Relaxed structures from a DFT study of interstitial Si in SiGe (F-43m); an ordered alloy

They can include metastable forms, forms that only their symmetry keeps from distorting, and reference structures, such as a clean host or a free molecule. Many lattices were held, and may come from another functional. Learned potentials proposed many of the starting structures, and made any amorphous part.

A supercell with the defect (32 Ge and 33 Si atoms, charge +2), relaxed in r2SCAN:
65
Lattice="-0.0001 0 -11.0936 11.0935 0 0.0001 0 -11.0935 0" pbc="T T T"
Ge 5.553 -5.546 -11.092
Ge 8.319 -2.78 -11.092
Si 1.349 -9.671 -9.664
Si 6.951 -9.684 -9.689
Si 4.18 -6.911 -9.687
Si 9.697 -6.925 -9.716
Si 1.362 -4.179 -9.689
Si 6.949 -4.176 -9.715
Si 4.215 -1.442 -9.652
Si 9.684 -1.407 -9.687
Ge 5.553 -8.312 -8.314
Ge 11.048 -8.277 -8.265
Ge 8.323 -5.551 -8.313
Ge 2.775 -5.546 -8.314
Ge 5.598 -2.825 -8.269
Ge 11.084 -2.781 -8.314
Ge 8.319 -0.003 -8.314
Ge 2.774 -0.001 -8.248
Si 4.178 -9.684 -6.916
Si 9.691 -9.707 -6.923
Si 1.386 -6.919 -6.923
Si 6.935 -6.93 -6.932
Si 4.152 -4.176 -6.918
Si 9.702 -4.163 -6.931
Si 1.362 -1.407 -6.916
Si 6.949 -1.379 -6.918
Ge 2.774 -8.311 -5.548
Ge 8.319 -8.313 -5.548
Ge 5.554 -5.551 -5.544
Ge 11.086 -5.547 -5.548
Ge 2.775 -2.78 -5.548
Ge 8.323 -2.78 -5.544
Ge 5.553 -0.003 -5.548
Ge 11.085 -0.002 -5.548
Si 1.362 -9.683 -4.181
Si 6.945 -9.707 -4.176
Si 4.151 -6.925 -4.17
Si 9.699 -6.927 -4.168
Si 1.386 -4.172 -4.176
Si 6.936 -4.163 -4.165
Si 4.18 -1.407 -4.183
Si 9.697 -1.378 -4.17
Ge 5.603 -8.277 -2.819
Ge 11.082 -8.311 -2.784
Ge 2.774 -5.547 -2.782
Ge 8.319 -5.547 -2.781
Ge 5.553 -2.781 -2.783
Ge 11.048 -2.83 -2.819
Ge 2.771 0 -2.848
Ge 8.319 -0.002 -2.782
Si 4.203 -9.671 -1.425
Si 9.686 -9.683 -1.412
Si 1.361 -6.915 -1.413
Si 6.944 -6.92 -1.388
Si 4.178 -4.179 -1.411
Si 9.691 -4.172 -1.387
Si 1.349 -1.432 -1.425
Si 6.951 -1.407 -1.412
Si 2.762 -11.083 -0.011
Ge 8.319 -8.312 0.001
Ge 2.772 -8.246 -0.002
Ge 11.085 -5.547 0
Ge 2.774 -2.846 0.001
Ge 5.619 -0.001 0
Ge 11.019 0 -0.002

A supercell with the defect (32 Ge and 33 Si atoms, charge +2), relaxed in HSE06:
65
Lattice="-0.0001 0 -11.0936 11.0935 0 0.0001 0 -11.0935 0" pbc="T T T"
Ge 5.552 -5.546 -11.092
Ge 2.775 -2.843 -11.092
Ge 8.319 -2.779 -11.092
Ge 5.616 -0.003 -11.092
Si 1.342 -9.664 -9.658
Si 6.949 -9.684 -9.69
Si 4.179 -6.912 -9.688
Si 9.696 -6.924 -9.716
Si 1.362 -4.177 -9.69
Si 6.948 -4.176 -9.716
Si 9.684 -1.407 -9.688
Si 4.22 -1.447 -9.647
Ge 5.553 -8.313 -8.314
Ge 11.045 -8.273 -8.258
Ge 8.323 -5.551 -8.314
Ge 2.775 -5.546 -8.315
Ge 5.602 -2.829 -8.265
Ge 11.084 -2.781 -8.314
Ge 2.775 -0.003 -8.251
Ge 8.319 -0.002 -8.315
Si 4.177 -9.684 -6.918
Si 9.69 -9.709 -6.921
Si 1.387 -6.918 -6.922
Si 6.935 -6.93 -6.932
Si 4.151 -4.176 -6.919
Si 9.701 -4.163 -6.932
Si 1.362 -1.405 -6.918
Si 6.948 -1.378 -6.919
Ge 2.775 -8.313 -5.547
Ge 8.32 -8.313 -5.547
Ge 5.553 -5.551 -5.544
Ge 11.086 -5.547 -5.547
Ge 2.775 -2.779 -5.548
Ge 8.323 -2.78 -5.544
Ge 5.552 -0.003 -5.548
Ge 11.086 -0.002 -5.547
Si 1.362 -9.683 -4.18
Si 6.946 -9.709 -4.177
Si 4.151 -6.924 -4.17
Si 9.7 -6.927 -4.167
Si 1.388 -4.173 -4.177
Si 6.935 -4.162 -4.166
Si 4.179 -1.407 -4.183
Si 9.696 -1.378 -4.171
Ge 5.609 -8.273 -2.822
Ge 11.084 -8.312 -2.784
Ge 2.774 -5.548 -2.781
Ge 8.32 -5.547 -2.781
Ge 5.553 -2.781 -2.782
Ge 11.044 -2.836 -2.823
Ge 2.772 0 -2.846
Ge 8.32 -0.002 -2.781
Si 4.209 -9.664 -1.431
Si 9.687 -9.684 -1.411
Si 1.361 -6.916 -1.412
Si 6.945 -6.918 -1.386
Si 4.177 -4.177 -1.411
Si 9.69 -4.173 -1.386
Si 1.342 -1.437 -1.431
Si 6.949 -1.406 -1.411
Si 2.762 -11.081 -0.012
Ge 8.32 -8.313 0.001
Ge 2.772 -8.249 -0.001
Ge 11.086 -5.548 0.001
Ge 11.022 0 -0.001

A supercell with the defect (32 Ge and 33 Si atoms, charge +2), relaxed in PBEsol:
65
Lattice="-0.0001 0 -11.0936 11.0935 0 0.0001 0 -11.0935 0" pbc="T T T"
Ge 5.552 -5.546 -11.091
Ge 8.319 -2.778 -11.091
Si 1.343 -9.665 -9.657
Si 6.95 -9.684 -9.69
Si 4.179 -6.912 -9.688
Si 9.697 -6.925 -9.718
Si 1.362 -4.178 -9.691
Si 6.95 -4.178 -9.717
Si 9.685 -1.407 -9.687
Si 4.22 -1.447 -9.647
Ge 5.553 -8.313 -8.314
Ge 11.044 -8.272 -8.257
Ge 8.324 -5.552 -8.313
Ge 2.776 -5.546 -8.315
Ge 5.603 -2.831 -8.263
Ge 11.085 -2.782 -8.315
Ge 2.773 -0.001 -8.252
Ge 8.319 -0.003 -8.315
Si 4.177 -9.684 -6.917
Si 9.689 -9.708 -6.921
Si 1.387 -6.917 -6.922
Si 6.934 -6.93 -6.933
Si 4.15 -4.178 -6.917
Si 9.702 -4.162 -6.932
Si 1.362 -1.406 -6.918
Si 6.95 -1.378 -6.917
Ge 2.774 -8.313 -5.548
Ge 8.319 -8.312 -5.548
Ge 5.554 -5.552 -5.543
Ge 11.085 -5.546 -5.548
Ge 2.776 -2.778 -5.548
Ge 8.324 -2.78 -5.543
Ge 5.552 -0.003 -5.548
Ge 11.087 -0.002 -5.549
Si 1.362 -9.683 -4.18
Si 6.946 -9.708 -4.178
Si 4.15 -6.925 -4.17
Si 9.698 -6.925 -4.169
Si 1.387 -4.173 -4.178
Si 6.935 -4.162 -4.165
Si 4.179 -1.407 -4.182
Si 9.696 -1.376 -4.171
Ge 5.61 -8.272 -2.823
Ge 11.082 -8.311 -2.786
Ge 2.773 -5.547 -2.781
Ge 8.319 -5.546 -2.782
Ge 5.552 -2.782 -2.782
Ge 11.044 -2.837 -2.823
Ge 2.772 0 -2.843
Ge 8.318 -0.002 -2.78
Si 4.211 -9.665 -1.43
Si 9.688 -9.683 -1.411
Si 1.36 -6.917 -1.413
Si 6.945 -6.917 -1.386
Si 4.176 -4.179 -1.411
Si 9.689 -4.173 -1.386
Si 1.344 -1.439 -1.43
Si 6.949 -1.406 -1.411
Si 2.76 -11.08 -0.013
Ge 2.772 -8.251 -0.002
Ge 8.319 -8.313 0.001
Ge 11.086 -5.547 0
Ge 2.774 -2.842 0
Ge 5.615 -0.001 0
Ge 11.024 0 -0.002

A supercell with the defect (32 Ge and 33 Si atoms, charge +2), relaxed in RPBE:
65
Lattice="-0.0001 0 -11.0936 11.0935 0 0.0001 0 -11.0935 0" pbc="T T T"
Ge 5.551 -5.546 -11.092
Ge 8.319 -2.779 -11.092
Si 1.345 -9.667 -9.659
Si 6.951 -9.684 -9.689
Si 4.18 -6.912 -9.687
Si 9.698 -6.925 -9.717
Si 1.362 -4.179 -9.69
Si 6.95 -4.177 -9.717
Si 9.685 -1.407 -9.687
Si 4.218 -1.446 -9.649
Ge 5.553 -8.313 -8.314
Ge 11.045 -8.273 -8.259
Ge 8.324 -5.551 -8.314
Ge 2.775 -5.546 -8.316
Ge 5.602 -2.83 -8.265
Ge 11.085 -2.781 -8.315
Ge 8.319 -0.003 -8.315
Ge 2.774 -0.002 -8.249
Si 4.178 -9.684 -6.916
Si 9.69 -9.709 -6.921
Si 1.387 -6.918 -6.922
Si 6.934 -6.93 -6.933
Si 4.15 -4.177 -6.917
Si 9.702 -4.162 -6.932
Si 1.362 -1.407 -6.917
Si 6.949 -1.378 -6.918
Ge 2.774 -8.313 -5.548
Ge 8.319 -8.312 -5.548
Ge 5.553 -5.551 -5.543
Ge 11.085 -5.546 -5.548
Ge 2.775 -2.779 -5.548
Ge 8.324 -2.78 -5.543
Ge 5.552 -0.003 -5.548
Ge 11.086 -0.002 -5.549
Si 1.362 -9.683 -4.181
Si 6.945 -9.709 -4.177
Si 4.15 -6.925 -4.169
Si 9.699 -6.927 -4.168
Si 1.388 -4.173 -4.177
Si 6.935 -4.162 -4.165
Si 4.18 -1.407 -4.182
Si 9.697 -1.376 -4.17
Ge 5.608 -8.273 -2.822
Ge 11.082 -8.312 -2.785
Ge 2.773 -5.547 -2.781
Ge 8.319 -5.546 -2.782
Ge 5.552 -2.781 -2.782
Ge 11.045 -2.835 -2.822
Ge 2.771 0.001 -2.847
Ge 8.318 -0.002 -2.781
Si 4.208 -9.667 -1.428
Si 9.686 -9.683 -1.412
Si 1.36 -6.916 -1.413
Si 6.945 -6.918 -1.386
Si 4.177 -4.179 -1.411
Si 9.69 -4.173 -1.386
Si 1.346 -1.436 -1.428
Si 6.95 -1.407 -1.412
Si 2.762 -11.082 -0.012
Ge 8.319 -8.313 0.001
Ge 2.772 -8.247 -0.002
Ge 11.086 -5.547 0
Ge 2.774 -2.845 0.001
Ge 5.618 -0.002 0
Ge 11.02 0.001 -0.002
